Relaxed crystal structures

TlAgCd2S4 (Pmn21), relaxed in r2SCAN+rVV10:
{"group": "Pmn2_1", "cell": {"a": 8.326, "b": 7.145, "c": 6.77}, "sites": [["Cd", "4b", 0.2506, 0.3316, 0], ["Ag", "2a", 0, 0.8339, 0.0022], ["Tl", "2a", 0, 0.1716, 0.5], ["S", "4b", 0.2522, 0.3338, 0.3752], ["S", "2a", 0, 0.8354, 0.3766], ["S", "2a", 0, 0.1695, 0.8767]]}

TlAgHg2S4 (Pmn21), relaxed in r2SCAN+rVV10:
{"group": "Pmn2_1", "cell": {"a": 8.331, "b": 7.189, "c": 6.8}, "sites": [["Hg", "4b", 0.2513, 0.3326, 0], ["Ag", "2a", 0, 0.836, 0.0017], ["Tl", "2a", 0, 0.1725, 0.5002], ["S", "4b", 0.254, 0.332, 0.3773], ["S", "2a", 0, 0.8378, 0.3735], ["S", "2a", 0, 0.1668, 0.8761]]}

TlAgCd2S4 (P2221), relaxed in r2SCAN+rVV10:
{"group": "P222_1", "cell": {"a": 5.907, "b": 11.624, "c": 5.859}, "sites": [["Ag", "2c", 0, 0.8743, 0.25], ["Tl", "2d", 0.5, 0.1248, 0.25], ["Cd", "2c", 0, 0.3748, 0.25], ["Cd", "2d", 0.5, 0.6243, 0.25], ["S", "2a", 0.2448, 0, 0], ["S", "2b", 0.2482, 0.5, 0], ["S", "4e", 0.7519, 0.2507, -0.0015]]}

AgCd2InS4 (Cmmm), relaxed in r2SCAN+rVV10:
{"group": "Cmmm", "cell": {"a": 7.69, "b": 10.833, "c": 3.806}, "sites": [["In", "2a", 0, 0, 0], ["Ag", "2b", 0.5, 0, 0], ["Cd", "4f", 0.25, 0.25, 0.5], ["S", "4h", 0.2402, 0, 0.5], ["S", "4i", 0, 0.2436, 0]]}
